Relaxed point defects in TiTa3Ni12 (P4/mmm)

Each is one defect in a periodic cell, named by the atoms that it adds and removes. Nearby atoms may have rearranged, and its site needn't be the most stable one. Unless it was free, the lattice is the bulk crystal's, which may come from another functional.

One Ti vacancy (Ni48Ta12Ti3), relaxed in r2SCAN:
63
Lattice="-10.1564 0 0 0 -10.1564 0 5.0782 5.0782 7.3673" pbc="T T T"
Ni 0 -7.673 0
Ta -7.622 -7.622 0
Ni -5.078 -7.615 0
Ta -2.534 -7.622 0
Ni -7.615 -5.078 0
Ti -5.078 -5.078 0
Ni -2.542 -5.078 0
Ti 0 -5.078 0
Ta -7.622 -2.534 0
Ni -5.078 -2.542 0
Ta -2.534 -2.534 0
Ni 0 -2.484 0
Ni -7.673 0 0
Ti -5.078 0 0
Ni -2.484 0 0
Ni -6.34 -6.34 1.84
Ni -3.816 -6.34 1.84
Ni -1.265 -6.341 1.839
Ni 1.265 -6.341 1.839
Ni -6.34 -3.816 1.84
Ni -3.816 -3.816 1.84
Ni -1.265 -3.816 1.839
Ni 1.265 -3.816 1.839
Ni -6.341 -1.265 1.839
Ni -3.816 -1.265 1.839
Ni -1.245 -1.245 1.833
Ni 1.245 -1.245 1.833
Ni -1.245 1.245 1.833
Ni 1.245 1.245 1.833
Ni -6.341 1.265 1.839
Ni -3.816 1.265 1.839
Ta 0 -7.622 3.67
Ni -5.078 -5.078 3.695
Ta -2.544 -5.078 3.697
Ni 0 -5.078 3.684
Ta 2.544 -5.078 3.697
Ta -5.078 -2.544 3.697
Ni -2.539 -2.539 3.684
Ta 0 -2.534 3.67
Ni 2.539 -2.539 3.684
Ta -7.622 0 3.67
Ni -5.078 0 3.684
Ta -2.534 0 3.67
Ni 0 0 3.673
Ta -5.078 2.544 3.697
Ni -2.539 2.539 3.684
Ni 2.539 2.539 3.684
Ni -6.323 -6.323 5.534
Ni -3.833 -6.323 5.534
Ni -1.262 -6.344 5.529
Ni 1.262 -6.344 5.529
Ni -6.323 -3.833 5.534
Ni -3.833 -3.833 5.534
Ni -1.262 -3.813 5.529
Ni 1.262 -3.813 5.529
Ni -6.344 -1.262 5.529
Ni -3.813 -1.262 5.529
Ni -1.262 -1.262 5.527
Ni 1.262 -1.262 5.527
Ni -6.344 1.262 5.529
Ni -3.813 1.262 5.529
Ni -1.262 1.262 5.527
Ni 1.262 1.262 5.527

One Ta vacancy (Ni48Ta11Ti4), relaxed in r2SCAN:
63
Lattice="-10.1564 0 0 0 -10.1564 0 5.0782 5.0782 7.3673" pbc="T T T"
Ta -7.624 -7.617 0.017
Ni -5.078 -7.617 0.002
Ta -2.532 -7.617 0.017
Ni 0 -7.617 0.011
Ni -7.617 -5.078 0
Ni -2.539 -5.078 0
Ti 0 -5.085 0.013
Ni -7.617 0 0
Ni -2.539 0 0
Ti 0 0.007 0.013
Ni -1.236 -8.871 1.839
Ni 1.236 -8.871 1.839
Ni -1.236 -6.364 1.839
Ni 1.236 -6.364 1.839
Ni -6.343 -6.34 1.839
Ni -3.814 -6.34 1.839
Ni -6.341 -3.812 1.837
Ni -3.815 -3.812 1.837
Ni -1.264 -3.814 1.836
Ni 1.264 -3.814 1.836
Ni -6.341 -1.266 1.837
Ni -3.815 -1.266 1.837
Ni -1.264 -1.264 1.836
Ni 1.264 -1.264 1.836
Ni -6.343 1.262 1.839
Ni -3.814 1.262 1.839
Ni 0 -5.156 3.684
Ni -5.078 -5.077 3.684
Ta -2.528 -5.088 3.684
Ta 2.528 -5.088 3.684
Ta -5.078 -2.539 3.684
Ni -2.539 -2.539 3.684
Ta 0 -2.539 3.684
Ni 2.539 -2.539 3.684
Ni -5.078 -0.001 3.684
Ta -2.528 0.009 3.684
Ta 2.528 0.009 3.684
Ni 0 0.078 3.684
Ta -5.078 2.539 3.684
Ni -2.452 2.539 3.684
Ni 2.452 2.539 3.684
Ni -6.343 -6.34 5.528
Ni -3.814 -6.34 5.528
Ni -6.341 -3.812 5.53
Ni -3.815 -3.812 5.53
Ni -1.264 -3.814 5.532
Ni 1.264 -3.814 5.532
Ni -6.341 -1.266 5.53
Ni -3.815 -1.266 5.53
Ni -1.264 -1.264 5.532
Ni 1.264 -1.264 5.532
Ni -6.343 1.262 5.528
Ni -3.814 1.262 5.528
Ni -1.236 1.286 5.528
Ni 1.236 1.286 5.528
Ni -1.236 3.793 5.528
Ni 1.236 3.793 5.528
Ti 0 -5.085 7.354
Ti 0 0.007 7.354
Ni -5.078 2.539 7.366
Ta -2.532 2.539 7.35
Ni 0 2.539 7.356
Ta 2.532 2.539 7.35

One Ni vacancy (Ni47Ta12Ti4), relaxed in r2SCAN:
63
Lattice="-10.1564 0 0 0 -10.1564 0 5.0782 5.0782 7.3673" pbc="T T T"
Ta -2.539 -7.617 0
Ti -5.078 -5.078 0
Ni -2.539 -5.085 0.02
Ti 0 -5.078 0
Ta -7.617 -2.539 0
Ni -5.085 -2.539 0.02
Ta -2.539 -2.539 0.011
Ni 0.006 -2.539 0.02
Ti -5.078 0 0
Ni -2.539 0.006 0.02
Ti 0 0 0
Ni -8.885 -8.885 1.819
Ni -6.349 -8.885 1.819
Ni -3.822 -6.351 1.848
Ni -1.256 -6.351 1.848
Ni -8.885 -6.349 1.819
Ni -6.349 -6.349 1.819
Ni -6.351 -3.822 1.848
Ni -3.82 -3.82 1.848
Ni -1.258 -3.82 1.848
Ni 1.273 -3.822 1.848
Ni -6.351 -1.256 1.848
Ni -3.82 -1.258 1.848
Ni -1.258 -1.258 1.848
Ni 1.273 -1.256 1.848
Ni -3.822 1.273 1.848
Ni -1.256 1.273 1.848
Ta 2.539 -5.153 3.684
Ni -5.094 -5.094 3.684
Ta -2.539 -5.086 3.684
Ni 0.015 -5.094 3.684
Ta -5.086 -2.539 3.684
Ni -2.539 -2.539 3.684
Ta 0.008 -2.539 3.684
Ni 2.539 -2.539 3.684
Ni -5.094 0.015 3.684
Ta -2.539 0.008 3.684
Ni 0.015 0.015 3.684
Ta 2.539 0.075 3.684
Ta -5.153 2.539 3.684
Ni -2.539 2.539 3.684
Ta 0.075 2.539 3.684
Ni -3.82 -3.82 5.52
Ni -1.258 -3.82 5.52
Ni 1.273 -3.822 5.52
Ni 3.805 -3.822 5.52
Ni -3.82 -1.258 5.52
Ni -1.258 -1.258 5.52
Ni 1.273 -1.256 5.52
Ni 3.805 -1.256 5.52
Ni -3.822 1.273 5.52
Ni -1.256 1.273 5.52
Ni 1.271 1.271 5.548
Ni 3.807 1.271 5.548
Ni -3.822 3.805 5.52
Ni -1.256 3.805 5.52
Ni 1.271 3.807 5.548
Ni 3.807 3.807 5.548
Ni -2.539 -5.085 7.348
Ni -5.085 -2.539 7.348
Ni 0.006 -2.539 7.348
Ni -2.539 0.006 7.348
Ta -2.539 -2.539 7.356
